Relaxed crystal structures

Hf7Si (Im-3m), relaxed in r2SCAN:
{"group": "Im-3m", "cell": {"a": 6.947}, "sites": [["Hf", "6b", 0, 0.5, 0.5], ["Hf", "8c", 0.25, 0.25, 0.25], ["Si", "2a", 0, 0, 0]]}

Hf7Si (P-6m2), relaxed in r2SCAN:
{"group": "P-6m2", "cell": {"a": 6.249, "c": 4.934}, "sites": [["Si", "1a", 0, 0, 0], ["Hf", "3j", 0.5016, 0.4984, 0], ["Hf", "3k", 0.1599, 0.8401, 0.5], ["Hf", "1f", "2/3", "1/3", 0.5]]}

Hf7Si (Pnma), relaxed in r2SCAN:
{"group": "Pnma", "cell": {"a": 6.347, "b": 19.027, "c": 5.673}, "sites": [["Hf", "8d", 0.1819, 0.0272, 0.3352], ["Hf", "8d", 0.0213, 0.1108, 0.8614], ["Hf", "8d", 0.905, 0.1583, 0.3714], ["Hf", "4c", 0.7381, 0.25, 0.8517], ["Si", "4c", 0.5942, 0.25, 0.41]]}

Hf7Si (P21/m), relaxed in r2SCAN:
{"group": "P2_1/m", "cell": {"a": 6.522, "b": 5.1, "c": 40.56, "beta": 90.85}, "sites": [["Si", "4f", 0.2537, 0.0002, 0.0408], ["Si", "4f", 0.7605, 0.0041, 0.121], ["Hf", "2e", 0.4048, 0.25, 0.9849], ["Hf", "2e", 0.9079, 0.25, 0.015], ["Hf", "2e", 0.6003, 0.25, 0.0656], ["Hf", "2e", 0.1056, 0.25, 0.0969], ["Hf", "2e", 0.5863, 0.25, 0.9033], ["Hf", "2e", 0.0875, 0.25, 0.9341], ["Hf", "2e", 0.4166, 0.25, 0.1504], ["Hf", "2e", 0.9118, 0.25, 0.1768], ["Hf", "2e", 0.3891, 0.25, 0.8266], ["Hf", "2e", 0.8935, 0.25, 0.8515], ["Hf", "2e", 0.1017, 0.25, 0.2453], ["Hf", "2e", 0.5971, 0.25, 0.2313], ["Hf", "2e", 0.3631, 0.25, 0.308], ["Hf", "2e", 0.8477, 0.25, 0.3072], ["Hf", "2e", 0.1138, 0.25, 0.3746], ["Hf", "2e", 0.6137, 0.25, 0.3764], ["Hf", "2e", 0.3686, 0.25, 0.4431], ["Hf", "2e", 0.8703, 0.25, 0.4431], ["Hf", "2e", 0.1256, 0.25, 0.5109], ["Hf", "2e", 0.6265, 0.25, 0.5107], ["Hf", "2e", 0.3823, 0.25, 0.5781], ["Hf", "2e", 0.8828, 0.25, 0.5786], ["Hf", "2e", 0.1449, 0.25, 0.6458], ["Hf", "2e", 0.6319, 0.25, 0.6457], ["Hf", "2e", 0.4023, 0.25, 0.7155], ["Hf", "2e", 0.8923, 0.25, 0.7098], ["Hf", "2e", 0.1172, 0.25, 0.7753], ["Hf", "2e", 0.6963, 0.25, 0.7787]]}

Hf7Si (P21/m), relaxed in r2SCAN:
{"group": "P2_1/m", "cell": {"a": 6.456, "b": 5.076, "c": 51.601, "beta": 89.18}, "sites": [["Si", "4f", 0.2461, 0.0001, 0.0321], ["Si", "4f", 0.736, -0.0009, 0.096], ["Si", "2e", 0.5988, 0.25, 0.8147], ["Hf", "2e", 0.4068, 0.25, 0.9882], ["Hf", "2e", 0.9038, 0.25, 0.0119], ["Hf", "2e", 0.5882, 0.25, 0.0522], ["Hf", "2e", 0.0876, 0.25, 0.0762], ["Hf", "2e", 0.603, 0.25, 0.9238], ["Hf", "2e", 0.1012, 0.25, 0.9478], ["Hf", "2e", 0.3918, 0.25, 0.1186], ["Hf", "2e", 0.9019, 0.25, 0.1372], ["Hf", "2e", 0.3994, 0.25, 0.8587], ["Hf", "2e", 0.9128, 0.25, 0.8846], ["Hf", "2e", 0.2293, 0.25, 0.1819], ["Hf", "2e", 0.7003, 0.25, 0.1863], ["Hf", "2e", 0.4067, 0.25, 0.2425], ["Hf", "2e", 0.913, 0.25, 0.24], ["Hf", "2e", 0.1493, 0.25, 0.2948], ["Hf", "2e", 0.6496, 0.25, 0.2947], ["Hf", "2e", 0.3932, 0.25, 0.3483], ["Hf", "2e", 0.8932, 0.25, 0.3484], ["Hf", "2e", 0.1365, 0.25, 0.4019], ["Hf", "2e", 0.6365, 0.25, 0.4018], ["Hf", "2e", 0.3802, 0.25, 0.4553], ["Hf", "2e", 0.8803, 0.25, 0.4553], ["Hf", "2e", 0.124, 0.25, 0.5087], ["Hf", "2e", 0.6241, 0.25, 0.5087], ["Hf", "2e", 0.368, 0.25, 0.5622], ["Hf", "2e", 0.8678, 0.25, 0.5622], ["Hf", "2e", 0.1117, 0.25, 0.6156], ["Hf", "2e", 0.6119, 0.25, 0.6156], ["Hf", "2e", 0.3547, 0.25, 0.6689], ["Hf", "2e", 0.856, 0.25, 0.6689], ["Hf", "2e", 0.1005, 0.25, 0.7223], ["Hf", "2e", 0.6011, 0.25, 0.7216], ["Hf", "2e", 0.3395, 0.25, 0.7742], ["Hf", "2e", 0.8533, 0.25, 0.7734], ["Hf", "2e", 0.0233, 0.25, 0.8271]]}

Hf27Si5 (P21/m), no spin, relaxed in r2SCAN:
{"group": "P2_1/m", "cell": {"a": 6.476, "b": 5.084, "c": 40.479, "beta": 89.02}, "sites": [["Si", "4f", 0.2455, 0.0001, 0.0409], ["Si", "4f", 0.7339, -0.0011, 0.1221], ["Hf", "2e", 0.4072, 0.25, 0.9849], ["Hf", "2e", 0.9038, 0.25, 0.0151], ["Hf", "2e", 0.5868, 0.25, 0.0665], ["Hf", "2e", 0.0858, 0.25, 0.097], ["Hf", "2e", 0.6045, 0.25, 0.903], ["Hf", "2e", 0.102, 0.25, 0.9336], ["Hf", "2e", 0.3895, 0.25, 0.151], ["Hf", "2e", 0.899, 0.25, 0.1746], ["Hf", "2e", 0.4022, 0.25, 0.8201], ["Hf", "2e", 0.9155, 0.25, 0.8531], ["Hf", "2e", 0.2251, 0.25, 0.2313], ["Hf", "2e", 0.6951, 0.25, 0.2368], ["Hf", "2e", 0.3987, 0.25, 0.3081], ["Hf", "2e", 0.9047, 0.25, 0.3053], ["Hf", "2e", 0.1395, 0.25, 0.3748], ["Hf", "2e", 0.6398, 0.25, 0.3747], ["Hf", "2e", 0.3824, 0.25, 0.4428], ["Hf", "2e", 0.8824, 0.25, 0.443], ["Hf", "2e", 0.124, 0.25, 0.511], ["Hf", "2e", 0.6243, 0.25, 0.511], ["Hf", "2e", 0.3655, 0.25, 0.5788], ["Hf", "2e", 0.8666, 0.25, 0.5788], ["Hf", "2e", 0.1102, 0.25, 0.6467], ["Hf", "2e", 0.6106, 0.25, 0.646], ["Hf", "2e", 0.347, 0.25, 0.7129], ["Hf", "2e", 0.862, 0.25, 0.7117], ["Hf", "2e", 0.0287, 0.25, 0.7799], ["Si", "2e", 0.6068, 0.25, 0.7643]]}

Hf7Si (C2/m), relaxed in r2SCAN:
{"group": "C2/m", "cell": {"a": 5.395, "b": 9.468, "c": 65.711, "beta": 90.53}, "sites": [["Si", "4g", 0, 0.25, 0], ["Si", "8j", 0.0078, 0.25, 0.0692], ["Si", "8j", 0.0159, 0.2502, 0.138], ["Hf", "4i", 0.2514, 0, 0.0125], ["Hf", "8j", 0.7538, 0.1558, 0.0346], ["Hf", "4i", 0.2568, 0, 0.0568], ["Hf", "4i", 0.7593, 0, 0.082], ["Hf", "8j", 0.2617, 0.1559, 0.1038], ["Hf", "4i", 0.764, 0, 0.1265], ["Hf", "4i", 0.2664, 0, 0.1546], ["Hf", "8j", 0.7732, 0.1581, 0.1715], ["Hf", "4i", 0.6306, 0, 0.2094], ["Hf", "8j", 0.6428, 0.3383, 0.2074], ["Hf", "4i", 0.2985, 0, 0.2468], ["Hf", "8j", 0.3044, 0.3312, 0.2474], ["Hf", "4i", 0.6427, 0, 0.2859], ["Hf", "8j", 0.6443, 0.3339, 0.2859], ["Hf", "4i", 0.3126, 0, 0.3251], ["Hf", "8j", 0.312, 0.3335, 0.3249], ["Hf", "4i", 0.6532, 0, 0.3638], ["Hf", "8j", 0.6529, 0.3332, 0.3638], ["Hf", "4i", 0.3207, 0, 0.4028], ["Hf", "8j", 0.3208, 0.3333, 0.4027], ["Hf", "4i", 0.6618, 0, 0.4416], ["Hf", "8j", 0.6616, 0.3333, 0.4416], ["Hf", "4i", 0.3296, 0, 0.4805], ["Hf", "8j", 0.3294, 0.3334, 0.4805]]}

Hf7Si (Fmmm), relaxed in r2SCAN:
{"group": "Fmmm", "cell": {"a": 5.049, "b": 8.871, "c": 89.84}, "sites": [["Hf", "8h", 0, 0.3337, 0], ["Hf", "16m", 0, 0.3337, 0.0342], ["Hf", "16m", 0, 0.3336, 0.0683], ["Hf", "16m", 0, 0.3337, 0.1025], ["Hf", "16m", 0, 0.334, 0.1367], ["Hf", "16m", 0, 0.3381, 0.1713], ["Hf", "8i", 0, 0, 0.0171], ["Hf", "8i", 0, 0, 0.0512], ["Hf", "8i", 0, 0, 0.0854], ["Hf", "8i", 0, 0, 0.1195], ["Hf", "8i", 0, 0, 0.1535], ["Hf", "8i", 0, 0, 0.1868], ["Hf", "8i", 0, 0, 0.2925], ["Hf", "16m", 0, 0.1594, 0.2237], ["Hf", "8i", 0, 0, 0.2602], ["Si", "16j", 0.25, 0.25, 0.1974], ["Si", "8f", 0.25, 0.25, 0.25]]}

Hf6Si (I4/mcm), no spin, relaxed in r2SCAN:
{"group": "I4/mcm", "cell": {"a": 10.835, "c": 5.014}, "sites": [["Si", "4a", 0, 0, 0.25], ["Hf", "16k", 0.2037, 0.0943, 0], ["Hf", "8h", 0.3965, 0.8965, 0]]}

Hf7Si (Pca21), relaxed in r2SCAN:
{"group": "Pca2_1", "cell": {"a": 6.503, "b": 38.565, "c": 5.362}, "sites": [["Si", "4a", 0.2501, 0.0424, 0], ["Si", "4a", 0.7485, 0.1244, 0.001], ["Hf", "4a", 0.9086, 0.0154, 0.2501], ["Hf", "4a", 0.5916, 0.0679, 0.2505], ["Hf", "4a", 0.0964, 0.1004, 0.2497], ["Hf", "4a", 0.4052, 0.1578, 0.2554], ["Hf", "4a", 0.8879, 0.18, 0.2435], ["Hf", "4a", 0.1546, 0.2362, 0.4003], ["Hf", "4a", 0.6145, 0.2387, 0.3598], ["Hf", "4a", 0.3722, 0.3036, 0.225], ["Hf", "4a", 0.882, 0.3023, 0.2338], ["Hf", "4a", 0.1237, 0.3688, 0.3799], ["Hf", "4a", 0.6277, 0.3679, 0.3832], ["Hf", "4a", 0.3767, 0.4343, 0.2283], ["Hf", "4a", 0.8737, 0.4343, 0.2256], ["Hf", "4a", 0.1249, 0.4999, 0.3819]]}

Hf7Si (P21/m), relaxed in r2SCAN:
{"group": "P2_1/m", "cell": {"a": 8.828, "b": 5.093, "c": 15.026, "beta": 90.83}, "sites": [["Hf", "2e", 0.0405, 0.25, 0.4431], ["Hf", "2e", 0.1088, 0.25, 0.0934], ["Hf", "2e", 0.1217, 0.25, 0.8742], ["Hf", "2e", 0.123, 0.25, 0.6466], ["Hf", "2e", 0.3311, 0.25, 0.2984], ["Hf", "2e", 0.3979, 0.25, 0.5139], ["Hf", "2e", 0.4141, 0.25, 0.9707], ["Hf", "2e", 0.4559, 0.25, 0.7306], ["Hf", "2e", 0.645, 0.25, 0.1642], ["Hf", "2e", 0.6751, 0.25, 0.3755], ["Hf", "2e", 0.7484, 0.25, 0.5799], ["Hf", "2e", 0.7973, 0.25, 0.9946], ["Hf", "2e", 0.8418, 0.25, 0.7728], ["Hf", "2e", 0.9569, 0.25, 0.2539], ["Si", "4f", 0.3768, 0.4989, 0.134]]}
